Relaxed surfaces of LiGe2N3 (Cmc21)

Miller indices refer to the conventional cell with roughly a = 9.5 Å, b = 5.5 Å, c = 5.0 Å. A slab's termination, or an adsorbate's site, needn't be the most stable one. Unless it was free, the lattice is the bulk crystal's, which may come from another functional.

A (110) slab with C added as an adsorbate (1 C, 8 Ge, 4 Li and 12 N atoms), relaxed in r2SCAN with the first 12 atoms held:
25
Lattice="5.046 0 0 0 5.5104 0 0 0 22.1001" pbc="T T F"
N 0.644 3.066 5.814
Li 5.014 4.98 5.773
N 3.081 4.967 5.998
Ge 2.336 3.379 6.14
N 3.203 2.172 7.203
Ge 2.513 0.458 7.391
Ge 0.016 2.336 7.369
N 0.658 0.576 7.581
N 0.486 3.295 8.842
Ge 5.039 5.015 8.98
N 3.178 5.286 9.012
Li 2.525 3.21 9.11
N 0.642 0.227 10.625
Ge 2.496 0.487 10.594
Li 0.02 2.282 10.556
N 3.07 2.187 10.663
Ge 2.562 3.212 12.015
N 3.153 4.963 12
N 0.655 3.333 12.344
Ge 4.996 5.082 12.305
C 0.984 2.737 13.58
N 2.271 2.459 13.709
N 0.183 0.206 13.94
Li 2.368 0.382 13.878
Ge 4.908 1.696 14.94

A (110) slab with C added as an adsorbate (1 C, 8 Ge, 4 Li and 12 N atoms), relaxed in r2SCAN with the first 12 atoms held:
25
Lattice="5.046 0 0 0 5.5104 0 0 0 22.1001" pbc="T T F"
N 0.644 3.066 5.814
Li 5.014 4.98 5.773
N 3.081 4.967 5.998
Ge 2.336 3.379 6.14
N 3.203 2.172 7.203
Ge 2.513 0.458 7.391
Ge 0.016 2.336 7.369
N 0.658 0.576 7.581
N 0.486 3.295 8.842
Ge 5.039 5.015 8.98
N 3.178 5.286 9.012
Li 2.525 3.21 9.11
N 0.645 0.243 10.574
Ge 2.495 0.496 10.606
Li 5.044 2.308 10.585
N 3.039 2.197 10.765
N 3.168 4.955 12.014
Ge 2.436 3.253 12.056
Ge 5.043 5.078 12.22
N 0.631 3.32 12.323
N 0.502 0.549 13.608
N 3.111 2.674 13.839
Li 2.414 0.168 13.922
Ge 0.331 2.293 14.054
C 2.513 2.342 14.847

A (110) slab (8 Ge, 4 Li and 12 N atoms), relaxed in r2SCAN with the first 12 atoms held:
24
Lattice="5.046 0 0 0 5.5104 0 0 0 22.1001" pbc="T T F"
N 0.644 3.066 5.814
Li 5.014 4.98 5.773
N 3.081 4.967 5.998
Ge 2.336 3.379 6.14
N 3.203 2.172 7.203
Ge 2.513 0.458 7.391
Ge 0.016 2.336 7.369
N 0.658 0.576 7.581
N 0.486 3.295 8.842
Ge 5.039 5.015 8.98
N 3.178 5.286 9.012
Li 2.525 3.21 9.11
N 0.645 0.267 10.558
Ge 2.494 0.454 10.617
Li 0.04 2.292 10.568
N 3.068 2.156 10.79
N 3.191 4.915 11.976
Ge 2.553 3.174 12.145
Ge 5.017 5.18 12.228
N 0.638 3.437 12.384
N 0.55 0.621 13.578
N 1.6 3.319 13.713
Li 2.205 5.252 13.976
Ge 5.04 2.264 14.056

A (110) slab with NH3 added as an adsorbate (8 Ge, 3 H, 4 Li and 13 N atoms), relaxed in r2SCAN with the first 12 atoms held:
28
Lattice="5.046 0 0 0 5.5104 0 0 0 22.1001" pbc="T T F"
N 0.644 3.066 5.814
Li 5.014 4.98 5.773
N 3.081 4.967 5.998
Ge 2.336 3.379 6.14
N 3.203 2.172 7.203
Ge 2.513 0.458 7.391
Ge 0.016 2.336 7.369
N 0.658 0.576 7.581
N 0.486 3.295 8.842
Ge 5.039 5.015 8.98
N 3.178 5.286 9.012
Li 2.525 3.21 9.11
Li 0.006 2.31 10.526
N 0.651 0.23 10.59
Ge 2.512 0.49 10.607
N 3.016 2.204 10.76
N 3.171 4.932 12.011
Ge 2.525 3.166 12.213
Ge 5.035 5.05 12.208
N 0.651 3.312 12.351
Li 2.496 0.567 13.633
Ge 4.92 2.205 13.637
N 0.508 0.517 13.654
N 3.154 2.494 13.811
H 1.849 2.924 14.908
H 0.628 4.096 15.082
N 0.83 3.094 15.172
H 0.618 2.767 16.106

A (110) slab with NH3 added as an adsorbate (8 Ge, 3 H, 4 Li and 13 N atoms), relaxed in r2SCAN with the first 12 atoms held:
28
Lattice="5.046 0 0 0 5.5104 0 0 0 22.1001" pbc="T T F"
N 0.644 3.066 5.814
Li 5.014 4.98 5.773
N 3.081 4.967 5.998
Ge 2.336 3.379 6.14
N 3.203 2.172 7.203
Ge 2.513 0.458 7.391
Ge 0.016 2.336 7.369
N 0.658 0.576 7.581
N 0.486 3.295 8.842
Ge 5.039 5.015 8.98
N 3.178 5.286 9.012
Li 2.525 3.21 9.11
Li 5.045 2.29 10.483
N 0.654 0.218 10.589
Ge 2.515 0.482 10.625
N 3.015 2.201 10.77
N 3.182 4.916 12.004
Ge 2.531 3.171 12.23
Ge 5.029 5.04 12.203
N 0.675 3.328 12.397
Ge 4.84 2.11 13.428
N 0.542 0.532 13.6
N 3.164 2.467 13.803
Li 2.458 0.545 14.015
H 3.162 4.007 15.247
H 4.231 5.214 15.495
N 3.245 4.977 15.563
H 2.97 5.026 16.535
